Relaxed structures from a DFT study of S substituting for Si at the coincidence interface of tetragonal MoSi2(110) with bcc Ta(110)

They can include metastable forms and reference structures, such as a clean host or a free molecule. Learned potentials proposed many of the starting structures, and made any amorphous part.

A periodic cell (Mo36SSi71Ta56), relaxed in r2SCAN with the first 32 atoms held:
164
Lattice="-4.5389 7.8367 0 -9.0132 -7.8367 0 0 0 23.0665" pbc="T T T"
Ta -7.262 -4.161 19.727
Ta -6.916 -1.426 19.727
Ta -9.531 -0.243 19.727
Ta -9.186 2.493 19.727
Ta -10.165 -5.786 19.816
Ta -9.807 -2.971 19.803
Ta -4.37 -2.616 19.803
Ta -12.435 -1.868 19.816
Ta -1.448 -0.834 19.837
Ta -4.012 0.199 19.816
Ta -12.077 0.948 19.803
Ta -6.64 1.302 19.803
Ta -3.717 3.084 19.837
Ta -6.282 4.118 19.816
Si -9.293 -4.247 22.044
Si -4.885 -1.34 22.044
Si -11.562 -0.328 22.044
Si -7.155 2.578 22.044
Si -7.066 -5.446 22.104
Si -4.842 -4.059 22.104
Mo -7.089 -2.794 22.148
Si -9.336 -1.528 22.104
Si -7.111 -0.141 22.104
Si -2.608 -0.109 22.122
Mo -9.358 1.125 22.148
Si -2.557 2.359 22.122
Si -4.878 3.809 22.122
Si -4.826 6.277 22.122
Mo -9.31 -6.772 22.207
Mo -11.579 -2.854 22.207
Mo -4.868 1.185 22.207
Mo -7.137 5.104 22.207
Si -8.205 -6.077 1.318
Mo -10.461 -4.769 1.327
Mo -5.956 -4.752 1.294
Si -8.209 -3.463 1.295
Si -10.475 -2.159 1.318
Si -5.975 -2.122 1.294
Mo -12.73 -0.851 1.326
Mo -8.226 -0.834 1.294
Mo -3.722 -0.816 1.325
Si -10.478 0.455 1.295
Si -5.977 0.493 1.317
Si -1.452 0.475 1.329
Si -8.243 1.796 1.295
Si -3.717 1.777 1.329
Mo -5.991 3.102 1.326
Si -8.246 4.41 1.317
Si -3.722 4.393 1.329
Si -5.986 5.695 1.329
Mo -9.334 -6.71 3.587
Si -7.071 -5.397 3.577
Si -9.353 -4.103 3.576
Si -4.846 -4.106 3.575
Mo -11.606 -2.792 3.587
Mo -7.094 -2.793 3.577
Si -9.34 -1.478 3.576
Si -4.835 -1.481 3.567
Si -11.623 -0.185 3.575
Si -7.117 -0.188 3.575
Si -2.596 -0.187 3.576
Mo -9.363 1.126 3.578
Mo -4.851 1.127 3.584
Si -7.102 2.438 3.575
Si -2.577 2.44 3.577
Si -4.866 3.731 3.577
Mo -7.12 5.045 3.584
Si -4.846 6.358 3.577
Mo -10.473 -4.749 5.837
Si -8.207 -3.436 5.848
Si -10.49 -2.145 5.846
Si -5.983 -2.146 5.848
Mo -12.742 -0.833 5.839
Mo -3.719 -0.831 5.83
Si -10.476 0.481 5.846
Si -5.971 0.479 5.841
Si -1.437 0.486 5.828
Si -8.253 1.772 5.847
Si -3.734 1.775 5.835
Mo -5.987 3.088 5.84
Si -8.239 4.399 5.842
Si -3.712 4.401 5.84
Si -6.002 5.69 5.837
Si -8.222 -6.062 5.857
Mo -5.959 -4.749 5.851
Mo -8.229 -0.833 5.851
Si -2.605 -0.184 8.009
Mo -9.335 -6.729 8.102
Si -7.076 -5.416 8.126
Si -9.346 -4.121 8.107
Si -4.84 -4.077 8.123
Mo -11.599 -2.811 8.103
Mo -7.092 -2.789 8.139
Si -9.348 -1.507 8.13
Si -4.847 -1.46 8.118
Si -11.617 -0.199 8.107
Si -7.115 -0.161 8.128
Mo -9.368 1.125 8.132
Mo -4.858 1.143 8.093
Si -2.595 2.438 8.076
Si -7.12 2.453 8.104
Si -4.858 3.74 8.088
Mo -7.129 5.074 8.098
Si -4.859 6.345 8.077
Mo -10.468 -4.85 10.27
Mo -5.943 -4.738 10.342
Mo -12.783 -0.853 10.259
Mo -8.231 -0.839 10.342
Mo -3.683 -0.745 10.275
Mo -6.012 3.133 10.269
Si -8.216 -3.486 10.398
Si -10.446 -2.3 10.45
Si -5.967 -2.087 10.402
Si -10.476 0.423 10.396
Si -6.022 0.611 10.449
Si -8.252 1.818 10.392
Si -3.808 1.897 10.356
Si -3.697 4.339 10.367
Si -6.022 5.693 10.366
Si -8.079 -6.16 10.456
S -1.398 0.387 10.489
Si -8.296 4.556 10.461
Ta -2.563 1.119 12.613
Ta -4.844 5.049 12.644
Ta -8.991 -7.754 12.704
Ta -8.655 -4.936 12.7
Ta -11.283 -3.851 12.665
Ta -2.883 -1.778 12.697
Ta -10.93 -1.02 12.68
Ta -5.487 -0.659 12.69
Ta -5.153 2.151 12.688
Ta -7.772 3.263 12.691
Ta -5.772 -3.383 12.777
Ta -8.389 -2.205 12.77
Ta -8.036 0.533 12.767
Ta -10.645 1.711 12.771
Ta -7.252 -4.192 15.102
Ta -9.836 -3.066 15.103
Ta -4.328 -2.528 15.111
Ta -12.42 -1.947 15.055
Ta -6.913 -1.398 15.099
Ta -1.435 -0.839 15.091
Ta -9.519 -0.276 15.096
Ta -4.005 0.276 15.055
Ta -12.101 0.857 15.109
Ta -6.598 1.389 15.105
Ta -1.146 1.968 15.053
Ta -9.181 2.521 15.1
Ta -3.71 3.079 15.083
Ta -6.275 4.192 15.062
Ta -8.71 -5.018 17.39
Ta -5.78 -3.353 17.401
Ta -8.392 -2.232 17.401
Ta -2.874 -1.685 17.427
Ta -10.975 -1.103 17.389
Ta -5.464 -0.567 17.391
Ta -0.011 0.016 17.428
Ta -8.048 0.564 17.399
Ta -2.578 1.124 17.398
Ta -10.662 1.684 17.399
Ta -5.144 2.233 17.425
Ta -7.734 3.351 17.39
Ta -2.281 3.932 17.424
Ta -4.846 5.042 17.403

A periodic cell (Mo36SSi71Ta56), relaxed in r2SCAN with the first 32 atoms held:
164
Lattice="-4.5389 7.8367 0 -9.0132 -7.8367 0 0 0 23.0665" pbc="T T T"
Ta -7.262 -4.161 19.727
Ta -6.916 -1.426 19.727
Ta -9.531 -0.243 19.727
Ta -9.186 2.493 19.727
Ta -10.165 -5.786 19.816
Ta -9.807 -2.971 19.803
Ta -4.37 -2.616 19.803
Ta -12.435 -1.868 19.816
Ta -1.448 -0.834 19.837
Ta -4.012 0.199 19.816
Ta -12.077 0.948 19.803
Ta -6.64 1.302 19.803
Ta -3.717 3.084 19.837
Ta -6.282 4.118 19.816
Si -9.293 -4.247 22.044
Si -4.885 -1.34 22.044
Si -11.562 -0.328 22.044
Si -7.155 2.578 22.044
Si -7.066 -5.446 22.104
Si -4.842 -4.059 22.104
Mo -7.089 -2.794 22.148
Si -9.336 -1.528 22.104
Si -7.111 -0.141 22.104
Si -2.608 -0.109 22.122
Mo -9.358 1.125 22.148
Si -2.557 2.359 22.122
Si -4.878 3.809 22.122
Si -4.826 6.277 22.122
Mo -9.31 -6.772 22.207
Mo -11.579 -2.854 22.207
Mo -4.868 1.185 22.207
Mo -7.137 5.104 22.207
Si -8.199 -6.077 1.317
Mo -10.454 -4.768 1.325
Mo -5.95 -4.751 1.294
Si -8.203 -3.463 1.294
Si -10.468 -2.159 1.317
Si -5.968 -2.122 1.294
Mo -12.723 -0.85 1.325
Mo -8.219 -0.834 1.294
Mo -3.715 -0.815 1.324
Si -10.471 0.455 1.295
Si -5.97 0.493 1.317
Si -1.445 0.476 1.328
Si -8.237 1.796 1.294
Si -3.709 1.778 1.328
Mo -5.984 3.103 1.325
Si -8.239 4.411 1.317
Si -3.715 4.394 1.329
Si -5.978 5.696 1.329
Mo -9.322 -6.709 3.585
Si -7.059 -5.397 3.574
Si -9.341 -4.103 3.577
Si -4.833 -4.106 3.573
Mo -11.592 -2.791 3.586
Mo -7.081 -2.792 3.577
Si -9.328 -1.478 3.575
Si -4.819 -1.479 3.571
Si -11.61 -0.185 3.577
Si -7.103 -0.187 3.573
Si -2.58 -0.184 3.568
Mo -9.35 1.127 3.576
Mo -4.837 1.128 3.583
Si -7.089 2.439 3.574
Si -2.564 2.441 3.577
Si -4.852 3.733 3.576
Mo -7.106 5.047 3.583
Si -4.832 6.36 3.578
Si -8.202 -6.062 5.845
Mo -10.456 -4.751 5.837
Mo -5.938 -4.754 5.848
Si -5.971 -2.15 5.828
Si -10.472 -2.143 5.844
Mo -12.723 -0.83 5.84
Mo -8.212 -0.828 5.848
Mo -3.698 -0.828 5.826
Si -10.458 0.482 5.85
Si -5.952 0.483 5.838
Si -1.424 0.484 5.84
Si -8.235 1.772 5.842
Si -3.713 1.776 5.835
Mo -5.969 3.088 5.837
Si -8.219 4.398 5.838
Si -3.694 4.402 5.84
Si -5.982 5.695 5.834
Si -8.188 -3.435 5.863
Si -4.812 -1.454 8.015
Mo -9.307 -6.726 8.101
Si -7.052 -5.417 8.134
Si -9.328 -4.12 8.1
Si -4.824 -4.084 8.112
Mo -11.576 -2.803 8.099
Mo -7.077 -2.8 8.125
Si -9.318 -1.503 8.133
Si -11.588 -0.196 8.11
Si -7.089 -0.166 8.118
Si -2.565 -0.172 8.093
Mo -9.341 1.124 8.147
Mo -4.839 1.141 8.091
Si -2.575 2.438 8.087
Si -7.091 2.453 8.097
Si -4.832 3.747 8.084
Mo -7.118 5.073 8.089
Si -4.839 6.357 8.091
Mo -10.45 -4.813 10.277
Mo -5.928 -4.7 10.345
Mo -12.7 -0.88 10.281
Mo -8.136 -0.865 10.338
Mo -3.742 -0.799 10.26
Mo -5.968 3.156 10.255
Si -8.253 -3.526 10.379
Si -10.427 0.434 10.413
Si -1.426 0.41 10.365
Si -6.005 0.693 10.444
Si -8.222 1.824 10.39
Si -3.739 1.851 10.376
Si -3.681 4.329 10.367
Si -8.179 4.499 10.408
Si -5.994 5.788 10.374
Si -8.143 -6.2 10.455
Si -10.419 -2.274 10.457
S -5.892 -2.122 10.557
Ta -2.607 1.105 12.644
Ta -9.05 -7.764 12.678
Ta -8.704 -4.951 12.705
Ta -11.318 -3.845 12.682
Ta -2.897 -1.764 12.674
Ta -10.979 -1.012 12.702
Ta -5.523 -0.652 12.662
Ta -5.169 2.175 12.682
Ta -7.822 3.262 12.686
Ta -4.863 5.037 12.651
Ta -5.842 -3.378 12.821
Ta -8.475 -2.227 12.789
Ta -8.091 0.52 12.758
Ta -10.696 1.725 12.766
Ta -4.04 0.269 15.05
Ta -7.28 -4.198 15.108
Ta -9.867 -3.067 15.111
Ta -4.355 -2.533 15.105
Ta -6.939 -1.396 15.087
Ta -1.468 -0.842 15.093
Ta -9.552 -0.277 15.1
Ta -12.131 0.852 15.109
Ta -6.623 1.39 15.093
Ta -1.169 1.963 15.066
Ta -9.21 2.516 15.095
Ta -3.736 3.078 15.09
Ta -6.307 4.187 15.056
Ta -3.439 5.887 15.069
Ta -8.72 -5.023 17.393
Ta -5.794 -3.355 17.403
Ta -8.405 -2.234 17.402
Ta -2.893 -1.691 17.426
Ta -10.99 -1.104 17.393
Ta -5.478 -0.57 17.387
Ta -0.026 0.012 17.432
Ta -8.059 0.56 17.394
Ta -2.596 1.119 17.4
Ta -10.673 1.681 17.4
Ta -5.161 2.23 17.425
Ta -7.751 3.344 17.39
Ta -2.296 3.93 17.43
Ta -4.864 5.041 17.402

A periodic cell (Mo36SSi71Ta56), relaxed in r2SCAN with the first 32 atoms held:
164
Lattice="-4.5389 7.8367 0 -9.0132 -7.8367 0 0 0 23.0665" pbc="T T T"
Ta -7.262 -4.161 19.727
Ta -6.916 -1.426 19.727
Ta -9.531 -0.243 19.727
Ta -9.186 2.493 19.727
Ta -10.165 -5.786 19.816
Ta -9.807 -2.971 19.803
Ta -4.37 -2.616 19.803
Ta -12.435 -1.868 19.816
Ta -1.448 -0.834 19.837
Ta -4.012 0.199 19.816
Ta -12.077 0.948 19.803
Ta -6.64 1.302 19.803
Ta -3.717 3.084 19.837
Ta -6.282 4.118 19.816
Si -9.293 -4.247 22.044
Si -4.885 -1.34 22.044
Si -11.562 -0.328 22.044
Si -7.155 2.578 22.044
Si -7.066 -5.446 22.104
Si -4.842 -4.059 22.104
Mo -7.089 -2.794 22.148
Si -9.336 -1.528 22.104
Si -7.111 -0.141 22.104
Si -2.608 -0.109 22.122
Mo -9.358 1.125 22.148
Si -2.557 2.359 22.122
Si -4.878 3.809 22.122
Si -4.826 6.277 22.122
Mo -9.31 -6.772 22.207
Mo -11.579 -2.854 22.207
Mo -4.868 1.185 22.207
Mo -7.137 5.104 22.207
Si -8.198 -6.079 1.317
Mo -10.453 -4.77 1.325
Mo -5.949 -4.752 1.294
Si -8.201 -3.465 1.295
Si -10.468 -2.161 1.316
Si -5.966 -2.123 1.293
Mo -12.722 -0.851 1.326
Mo -8.218 -0.834 1.293
Mo -3.713 -0.817 1.325
Si -10.47 0.454 1.295
Si -5.969 0.492 1.317
Si -1.444 0.474 1.33
Si -8.235 1.796 1.294
Si -3.708 1.776 1.328
Mo -5.983 3.101 1.326
Si -8.237 4.41 1.318
Si -3.714 4.392 1.33
Si -5.977 5.694 1.329
Mo -9.321 -6.712 3.586
Si -7.056 -5.399 3.575
Si -9.339 -4.106 3.574
Si -4.831 -4.108 3.573
Mo -11.591 -2.794 3.586
Mo -7.079 -2.794 3.574
Si -9.328 -1.481 3.566
Si -4.816 -1.482 3.573
Si -11.609 -0.187 3.577
Si -7.101 -0.189 3.571
Si -2.579 -0.188 3.576
Mo -9.348 1.124 3.576
Mo -4.834 1.127 3.584
Si -7.087 2.437 3.575
Si -2.562 2.438 3.578
Si -4.85 3.731 3.577
Mo -7.104 5.043 3.585
Si -4.831 6.357 3.58
Si -8.2 -6.065 5.845
Mo -10.449 -4.75 5.837
Si -8.187 -3.44 5.84
Si -5.958 -2.15 5.835
Si -10.469 -2.145 5.845
Mo -12.719 -0.834 5.842
Mo -8.208 -0.834 5.841
Mo -3.692 -0.837 5.831
Si -10.455 0.478 5.848
Si -5.939 0.482 5.829
Si -1.421 0.479 5.841
Si -8.231 1.772 5.843
Si -3.709 1.771 5.848
Mo -5.967 3.087 5.837
Si -8.214 4.397 5.842
Si -3.691 4.4 5.842
Si -5.98 5.69 5.842
Mo -5.937 -4.754 5.851
Si -7.097 -0.173 8.04
Mo -9.304 -6.727 8.101
Si -7.054 -5.427 8.129
Si -9.314 -4.119 8.099
Si -4.816 -4.086 8.123
Mo -11.571 -2.805 8.102
Mo -7.068 -2.79 8.121
Si -9.316 -1.505 8.142
Si -4.815 -1.469 8.083
Si -11.587 -0.2 8.11
Si -2.565 -0.175 8.088
Mo -9.331 1.118 8.143
Mo -4.826 1.147 8.082
Si -7.088 2.448 8.096
Si -2.559 2.439 8.086
Si -4.829 3.741 8.087
Mo -7.105 5.064 8.104
Si -4.839 6.354 8.097
Mo -10.409 -4.791 10.28
Mo -5.938 -4.759 10.336
Mo -12.7 -0.889 10.285
Mo -8.148 -0.817 10.343
Mo -3.742 -0.76 10.264
Mo -5.961 3.081 10.25
Si -8.165 -3.479 10.397
Si -5.926 -2.183 10.358
Si -10.43 0.419 10.418
Si -1.411 0.409 10.366
Si -8.264 1.844 10.411
Si -3.652 1.903 10.369
Si -3.683 4.342 10.361
Si -8.248 4.529 10.434
Si -6.012 5.769 10.379
Si -8.138 -6.204 10.457
Si -10.396 -2.27 10.46
S -5.96 0.64 10.573
Ta -4.882 5.032 12.642
Ta -8.707 -4.934 12.697
Ta -2.932 -1.746 12.663
Ta -10.991 -1.025 12.711
Ta -5.559 -0.635 12.671
Ta -0.043 0.075 12.681
Ta -2.601 1.116 12.657
Ta -5.17 2.186 12.693
Ta -7.815 3.264 12.681
Ta -2.317 3.992 12.678
Ta -5.847 -3.369 12.774
Ta -8.455 -2.196 12.773
Ta -8.152 0.543 12.79
Ta -10.719 1.72 12.776
Ta -7.286 -4.191 15.1
Ta -9.87 -3.063 15.107
Ta -4.364 -2.522 15.098
Ta -6.949 -1.395 15.095
Ta -1.48 -0.836 15.09
Ta -9.563 -0.272 15.109
Ta -4.05 0.272 15.055
Ta -12.142 0.855 15.11
Ta -6.633 1.394 15.105
Ta -1.173 1.972 15.068
Ta -9.217 2.528 15.095
Ta -3.742 3.082 15.094
Ta -6.313 4.193 15.051
Ta -3.448 5.888 15.069
Ta -8.723 -5.02 17.392
Ta -5.794 -3.353 17.395
Ta -8.407 -2.234 17.401
Ta -2.897 -1.687 17.424
Ta -10.993 -1.104 17.394
Ta -5.482 -0.568 17.387
Ta -0.029 0.015 17.432
Ta -8.065 0.563 17.399
Ta -2.599 1.12 17.402
Ta -10.678 1.684 17.401
Ta -5.165 2.233 17.428
Ta -7.753 3.349 17.39
Ta -2.299 3.93 17.429
Ta -4.868 5.043 17.4

A periodic cell (Mo36SSi71Ta56), relaxed in r2SCAN with the first 32 atoms held:
164
Lattice="-4.5389 7.8367 0 -9.0132 -7.8367 0 0 0 23.0665" pbc="T T T"
Ta -7.262 -4.161 19.727
Ta -6.916 -1.426 19.727
Ta -9.531 -0.243 19.727
Ta -9.186 2.493 19.727
Ta -10.165 -5.786 19.816
Ta -9.807 -2.971 19.803
Ta -4.37 -2.616 19.803
Ta -12.435 -1.868 19.816
Ta -1.448 -0.834 19.837
Ta -4.012 0.199 19.816
Ta -12.077 0.948 19.803
Ta -6.64 1.302 19.803
Ta -3.717 3.084 19.837
Ta -6.282 4.118 19.816
Si -9.293 -4.247 22.044
Si -4.885 -1.34 22.044
Si -11.562 -0.328 22.044
Si -7.155 2.578 22.044
Si -7.066 -5.446 22.104
Si -4.842 -4.059 22.104
Mo -7.089 -2.794 22.148
Si -9.336 -1.528 22.104
Si -7.111 -0.141 22.104
Si -2.608 -0.109 22.122
Mo -9.358 1.125 22.148
Si -2.557 2.359 22.122
Si -4.878 3.809 22.122
Si -4.826 6.277 22.122
Mo -9.31 -6.772 22.207
Mo -11.579 -2.854 22.207
Mo -4.868 1.185 22.207
Mo -7.137 5.104 22.207
Si -8.205 -6.079 1.315
Mo -10.461 -4.77 1.328
Mo -5.955 -4.752 1.296
Si -8.21 -3.465 1.286
Si -10.476 -2.16 1.316
Si -5.973 -2.122 1.292
Mo -12.729 -0.851 1.328
Mo -8.225 -0.833 1.296
Mo -3.72 -0.815 1.33
Si -10.477 0.455 1.292
Si -5.975 0.494 1.314
Si -1.451 0.475 1.327
Si -8.243 1.796 1.292
Si -3.716 1.778 1.326
Mo -5.991 3.103 1.332
Si -8.244 4.412 1.314
Si -3.721 4.393 1.328
Si -5.985 5.696 1.326
Mo -9.335 -6.711 3.588
Si -7.071 -5.397 3.571
Si -9.353 -4.105 3.574
Si -4.845 -4.107 3.568
Mo -11.604 -2.793 3.587
Mo -7.094 -2.794 3.569
Si -9.341 -1.48 3.571
Si -4.826 -1.476 3.569
Si -11.622 -0.187 3.574
Si -7.116 -0.187 3.567
Si -2.592 -0.185 3.574
Mo -9.36 1.127 3.581
Mo -4.845 1.123 3.59
Si -7.099 2.44 3.572
Si -2.575 2.441 3.577
Si -4.863 3.732 3.577
Mo -7.12 5.052 3.59
Si -4.844 6.357 3.577
Si -8.215 -6.062 5.843
Mo -10.469 -4.753 5.838
Mo -5.954 -4.744 5.85
Si -6.001 -2.158 5.771
Si -10.489 -2.145 5.842
Mo -12.741 -0.834 5.836
Mo -8.221 -0.834 5.849
Si -10.476 0.48 5.847
Si -5.98 0.496 5.825
Si -1.436 0.485 5.834
Si -8.252 1.772 5.844
Si -3.731 1.772 5.842
Mo -5.983 3.087 5.841
Si -8.23 4.383 5.828
Si -3.71 4.398 5.841
Si -6.001 5.69 5.843
Si -8.204 -3.436 5.856
Mo -3.738 -0.842 5.877
Mo -9.312 -6.72 8.091
Si -7.076 -5.407 8.13
Si -9.328 -4.112 8.103
Si -4.826 -4.145 8.13
Mo -11.594 -2.814 8.089
Mo -7.063 -2.772 8.127
Si -9.338 -1.515 8.124
S -4.8 -1.427 8.106
Si -11.608 -0.2 8.104
Si -7.157 -0.118 8.124
Si -2.498 -0.137 8.094
Mo -9.366 1.127 8.126
Mo -4.862 1.108 8.085
Si -2.59 2.44 8.091
Si -7.106 2.459 8.106
Si -4.852 3.741 8.092
Mo -7.161 5.085 8.083
Si -4.847 6.345 8.089
Mo -3.742 -0.796 10.204
Mo -10.453 -4.811 10.265
Mo -5.962 -4.748 10.344
Mo -12.723 -0.895 10.27
Mo -8.22 -0.833 10.325
Mo -5.999 3.142 10.26
Si -8.219 -3.496 10.365
Si -10.432 -2.291 10.446
Si -10.48 0.426 10.387
Si -1.427 0.396 10.382
Si -8.252 1.819 10.406
Si -3.751 1.845 10.376
Si -3.693 4.315 10.371
Si -6.02 5.765 10.37
Si -8.163 -6.21 10.452
Si -6.025 -2.132 10.517
Si -6.027 0.633 10.486
Si -8.3 4.537 10.487
Ta -2.593 1.122 12.645
Ta -9.026 -7.753 12.672
Ta -8.662 -4.938 12.689
Ta -11.29 -3.834 12.672
Ta -2.884 -1.754 12.67
Ta -10.925 -1.021 12.685
Ta -5.483 -0.652 12.702
Ta -5.15 2.181 12.679
Ta -7.764 3.255 12.702
Ta -4.852 5.05 12.652
Ta -5.754 -3.408 12.822
Ta -8.359 -2.216 12.752
Ta -8.037 0.521 12.776
Ta -10.654 1.702 12.765
Ta -7.255 -4.2 15.105
Ta -9.835 -3.065 15.096
Ta -4.321 -2.527 15.118
Ta -12.425 -1.944 15.059
Ta -6.91 -1.401 15.101
Ta -1.445 -0.838 15.088
Ta -9.522 -0.283 15.096
Ta -4.01 0.277 15.064
Ta -12.107 0.852 15.101
Ta -6.597 1.389 15.108
Ta -1.144 1.973 15.06
Ta -9.181 2.513 15.105
Ta -3.711 3.086 15.092
Ta -6.275 4.191 15.068
Ta -8.707 -5.021 17.391
Ta -5.78 -3.357 17.404
Ta -8.393 -2.236 17.399
Ta -2.876 -1.685 17.431
Ta -10.976 -1.103 17.388
Ta -5.466 -0.569 17.394
Ta -0.012 0.015 17.427
Ta -8.05 0.562 17.398
Ta -2.579 1.125 17.4
Ta -10.663 1.681 17.402
Ta -5.146 2.234 17.43
Ta -7.735 3.348 17.395
Ta -2.281 3.934 17.428
Ta -4.847 5.043 17.403

A periodic cell (Mo36SSi71Ta56), relaxed in r2SCAN with the first 32 atoms held:
164
Lattice="-4.5389 7.8367 0 -9.0132 -7.8367 0 0 0 23.0665" pbc="T T T"
Ta -7.262 -4.161 19.727
Ta -6.916 -1.426 19.727
Ta -9.531 -0.243 19.727
Ta -9.186 2.493 19.727
Ta -10.165 -5.786 19.816
Ta -9.807 -2.971 19.803
Ta -4.37 -2.616 19.803
Ta -12.435 -1.868 19.816
Ta -1.448 -0.834 19.837
Ta -4.012 0.199 19.816
Ta -12.077 0.948 19.803
Ta -6.64 1.302 19.803
Ta -3.717 3.084 19.837
Ta -6.282 4.118 19.816
Si -9.293 -4.247 22.044
Si -4.885 -1.34 22.044
Si -11.562 -0.328 22.044
Si -7.155 2.578 22.044
Si -7.066 -5.446 22.104
Si -4.842 -4.059 22.104
Mo -7.089 -2.794 22.148
Si -9.336 -1.528 22.104
Si -7.111 -0.141 22.104
Si -2.608 -0.109 22.122
Mo -9.358 1.125 22.148
Si -2.557 2.359 22.122
Si -4.878 3.809 22.122
Si -4.826 6.277 22.122
Mo -9.31 -6.772 22.207
Mo -11.579 -2.854 22.207
Mo -4.868 1.185 22.207
Mo -7.137 5.104 22.207
Si -8.208 -6.079 1.315
Mo -10.461 -4.77 1.329
Mo -5.958 -4.753 1.299
Si -8.211 -3.464 1.291
Si -10.477 -2.161 1.317
Si -5.975 -2.123 1.291
Mo -12.73 -0.851 1.328
Mo -8.227 -0.834 1.3
Mo -3.723 -0.816 1.327
Si -10.479 0.454 1.291
Si -5.977 0.493 1.315
Si -1.453 0.474 1.326
Si -8.244 1.796 1.291
Si -3.718 1.777 1.327
Mo -5.992 3.102 1.328
Si -8.246 4.411 1.314
Si -3.722 4.392 1.327
Si -5.984 5.697 1.321
Mo -9.337 -6.712 3.588
Si -7.076 -5.4 3.566
Si -9.357 -4.105 3.574
Si -4.852 -4.109 3.568
Mo -11.607 -2.794 3.587
Mo -7.093 -2.799 3.581
Si -9.343 -1.48 3.573
Si -4.833 -1.479 3.568
Si -11.626 -0.189 3.575
Si -7.118 -0.188 3.57
Si -2.596 -0.186 3.574
Mo -9.368 1.13 3.583
Mo -4.853 1.126 3.589
Si -7.101 2.438 3.57
Si -2.579 2.439 3.576
Si -4.865 3.732 3.576
Mo -7.119 5.047 3.578
Si -4.848 6.356 3.576
Si -8.228 -6.068 5.838
Mo -10.473 -4.752 5.836
Si -8.208 -3.438 5.844
Si -10.495 -2.146 5.844
Si -5.991 -2.128 5.825
Mo -12.745 -0.834 5.837
Mo -3.725 -0.837 5.837
Si -10.479 0.48 5.845
Si -5.97 0.482 5.842
Si -1.45 0.478 5.838
Si -8.242 1.757 5.83
Si -3.734 1.774 5.843
Mo -5.996 3.086 5.839
Si -8.219 4.411 5.774
Si -3.717 4.397 5.841
Mo -5.941 -4.738 5.89
Mo -8.233 -0.836 5.853
Si -6.007 5.689 5.853
Mo -9.35 -6.741 8.088
Si -7.164 -5.475 8.134
Si -9.359 -4.114 8.099
S -4.904 -4.109 8.12
Mo -11.603 -2.812 8.091
Mo -7.061 -2.812 8.123
Si -9.355 -1.503 8.126
Si -4.866 -1.394 8.099
Si -11.622 -0.212 8.099
Si -7.127 -0.166 8.13
Si -2.589 -0.194 8.092
Mo -9.37 1.159 8.121
Mo -4.866 1.151 8.09
Si -7.078 2.411 8.108
Si -2.599 2.429 8.092
Si -4.869 3.747 8.095
Mo -7.161 5.048 8.089
Si -4.882 6.34 8.093
Mo -10.457 -4.807 10.267
Mo -5.959 -4.736 10.27
Mo -12.73 -0.893 10.264
Mo -8.24 -0.832 10.326
Mo -3.74 -0.785 10.265
Mo -6.025 3.147 10.275
Si -8.221 -3.487 10.388
Si -10.442 -2.288 10.448
Si -5.997 -2.086 10.422
Si -10.492 0.43 10.378
Si -1.433 0.397 10.374
Si -8.264 1.81 10.444
Si -3.753 1.848 10.37
Si -3.701 4.314 10.377
Si -6.021 5.765 10.363
Si -8.172 -6.209 10.455
Si -6.026 0.623 10.468
Si -8.276 4.572 10.569
Ta -9.016 -7.746 12.673
Ta -8.648 -4.929 12.686
Ta -11.286 -3.828 12.674
Ta -2.859 -1.736 12.699
Ta -10.926 -1.008 12.684
Ta -5.48 -0.663 12.7
Ta -2.575 1.137 12.65
Ta -10.62 1.713 12.746
Ta -5.136 2.169 12.686
Ta -7.744 3.255 12.735
Ta -4.845 5.051 12.655
Ta -5.762 -3.402 12.765
Ta -8.374 -2.206 12.759
Ta -8.017 0.517 12.785
Ta -10.147 -5.856 15.061
Ta -7.245 -4.193 15.091
Ta -9.83 -3.059 15.099
Ta -4.324 -2.527 15.11
Ta -12.419 -1.938 15.061
Ta -6.907 -1.399 15.099
Ta -1.435 -0.826 15.096
Ta -9.517 -0.277 15.095
Ta -4.002 0.278 15.069
Ta -12.097 0.861 15.096
Ta -6.591 1.391 15.112
Ta -9.177 2.519 15.103
Ta -3.703 3.089 15.094
Ta -6.269 4.197 15.075
Ta -9.021 -7.817 17.428
Ta -8.702 -5.017 17.389
Ta -11.29 -3.899 17.428
Ta -5.779 -3.353 17.399
Ta -8.39 -2.233 17.399
Ta -2.875 -1.682 17.431
Ta -10.972 -1.099 17.389
Ta -5.464 -0.567 17.392
Ta -8.048 0.564 17.403
Ta -2.574 1.128 17.404
Ta -10.659 1.686 17.398
Ta -5.143 2.235 17.431
Ta -7.733 3.351 17.396
Ta -4.844 5.046 17.404
